Relaxed surfaces of HfThO4 (I41/a)

Miller indices refer to the conventional cell with roughly a = 5.3 Å, c = 10.9 Å. A slab's termination, or an adsorbate's site, needn't be the most stable one. Unless it was free, the lattice is the bulk crystal's, which may come from another functional.

A (112) slab (8 Hf, 32 O and 8 Th atoms), relaxed in r2SCAN+rVV10:
48
Lattice="6.7144 0 0 0 7.5877 0 0 0 29.0156" pbc="T T F"
O 0.126 6.306 8.953
O 0.771 2.775 9.098
O 4.048 0.811 9.346
O 4.098 5.047 9.322
Th 1.698 4.862 9.808
Th 5.204 2.835 9.861
Hf 5.15 6.699 9.873
Hf 1.858 1.243 10.187
O 6.535 0.959 10.649
O 2.917 2.91 10.573
O 2.318 6.876 10.7
O 6.355 4.569 10.981
O 5.009 6.725 11.916
O 4.884 2.663 12.147
O 1.966 1.295 12.32
O 1.994 4.624 12.27
Hf 3.029 3.014 12.887
Th 6.245 0.935 12.988
Hf 6.301 4.76 12.985
Th 2.908 6.679 12.954
O 0.564 6.463 13.535
O 0.315 3.038 13.703
O 4.34 4.787 13.655
O 4.173 0.795 14.088
O 2.825 2.999 14.928
O 6.683 0.756 15.313
O 2.658 6.595 15.361
O 6.434 4.918 15.481
Th 0.753 2.859 16.027
Hf 0.697 6.621 16.031
Hf 3.968 0.78 16.128
Th 4.09 4.702 16.062
O 5.032 2.499 16.695
O 5.003 6.758 16.745
O 2.114 1.131 16.868
O 1.989 4.657 17.1
O 0.643 6.813 18.035
O 4.68 4.506 18.316
O 4.081 0.884 18.443
O 0.463 2.835 18.367
Hf 5.14 2.551 18.829
Hf 1.848 4.683 19.142
Th 1.794 0.959 19.154
Th 5.3 6.52 19.208
O 2.95 2.983 19.67
O 2.9 6.334 19.693
O 6.227 1.019 19.918
O 0.157 5.076 20.063

A (101) slab (6 Hf, 24 O and 6 Th atoms), relaxed in r2SCAN+rVV10 with the first 12 atoms held:
36
Lattice="5.3653 0 0 -2.6827 6.1552 0 0 0 29.3599" pbc="T T F"
O -0.031 2.062 12.639
Th 1.341 0.077 12.869
O 2.952 4.117 13.369
O 0.269 4.659 13.632
Hf 4.024 2.57 14.076
O 2.713 1.128 14.569
O -0.031 0.351 14.791
Hf 1.341 5.063 15.284
O -0.269 2.974 15.728
O 2.414 3.517 15.991
Th 1.341 1.401 16.491
O 0.031 5.571 16.721
O -0.717 4.184 7.859
Th 0.731 2.529 8.211
O 5.034 0.463 8.516
O 2.225 0.886 8.896
Hf -1.645 5.254 9.245
O 2.204 3.732 9.41
O -0.333 2.574 10.097
Hf 3.762 0.933 10.237
O -0.231 5.338 10.83
O 2.461 5.797 11.09
Th 1.294 3.68 11.647
O 2.657 1.75 11.778
O 2.708 5.884 17.582
Th -1.294 3.954 17.713
O 2.904 1.836 18.27
O 0.231 2.295 18.53
Hf 4.285 0.546 19.123
O 0.333 5.06 19.263
O 3.161 3.902 19.95
Hf 1.645 2.379 20.115
O 0.458 0.592 20.464
O 3.014 1.015 20.844
Th -0.731 5.104 21.149
O 0.717 3.45 21.501

A (001) slab (4 Hf, 16 O and 4 Th atoms), relaxed in r2SCAN+rVV10 with the first 8 atoms held:
24
Lattice="5.3653 0 0 0 5.3653 0 0 0 26.0969" pbc="T T F"
Th 2.683 1.341 11.663
Hf 0 4.024 11.663
O 1.072 2.713 12.747
O 4.293 5.335 12.747
O 3.755 2.713 13.35
O 1.61 5.335 13.35
Th 0 1.341 14.433
Hf 2.683 4.024 14.433
O 1.151 0.141 7.961
O 4.215 2.542 7.961
Th 2.683 4.024 8.799
Hf 0 1.341 9.013
O 3.972 0.162 9.9
O 1.393 2.521 9.9
O 4.096 2.886 10.617
O 1.269 5.162 10.617
O 1.413 2.886 15.48
O 3.952 5.162 15.48
O 1.289 0.162 16.197
O 4.076 2.521 16.197
Hf 2.683 1.341 17.084
Th 0 4.024 17.298
O 3.833 0.141 18.136
O 1.532 2.542 18.136

A (103) slab (8 Hf, 32 O and 8 Th atoms), relaxed in r2SCAN+rVV10 with the first 18 atoms held:
48
Lattice="5.3653 0 0 -2.6827 9.7704 0 0 0 27.5971" pbc="T T F"
O 2.952 7.533 11.783
O 0.031 1.448 11.877
Th 1.341 9.277 11.897
O 2.652 1.346 12.678
Th 4.024 3.287 12.658
O 2.414 5.032 12.772
O -0.269 5.374 13.269
Hf -1.341 7.068 13.418
O -0.031 8.565 13.703
O 2.713 9.35 13.894
Hf 1.341 1.078 14.179
O 0.269 2.771 14.328
O 2.952 3.113 14.825
Th 1.341 4.858 14.939
O 2.713 6.799 14.919
O -0.031 6.697 15.72
Th 1.341 8.638 15.7
O 2.414 0.612 15.814
O -0.24 8.841 7.825
O 2.346 2.203 8.429
Hf 3.459 0.5 8.611
O -0.45 5.844 8.581
O -0.371 2.056 8.855
Th 3.795 4.045 8.88
Th -1.349 7.689 9.458
O 2.475 5.855 9.587
O 2.182 9.21 9.646
O 2.32 0.259 10.249
Hf 1.132 2.023 10.22
O 2.566 3.405 10.739
O 0.015 3.986 10.73
Hf 1.339 5.533 11.162
O 0.214 7.208 11.189
O -0.214 0.937 16.408
Hf 4.027 2.612 16.435
O -0.015 4.159 16.867
O 2.799 4.74 16.858
O 3.046 7.886 17.348
Hf -1.132 6.123 17.377
O 2.891 2.29 18.01
O 0.5 8.705 17.951
Th 1.349 0.456 18.139
Th 1.57 4.1 18.717
O 0.371 6.089 18.742
O 0.45 2.301 19.016
Hf 1.906 7.645 18.987
O 3.019 5.942 19.168
O -2.443 9.075 19.772
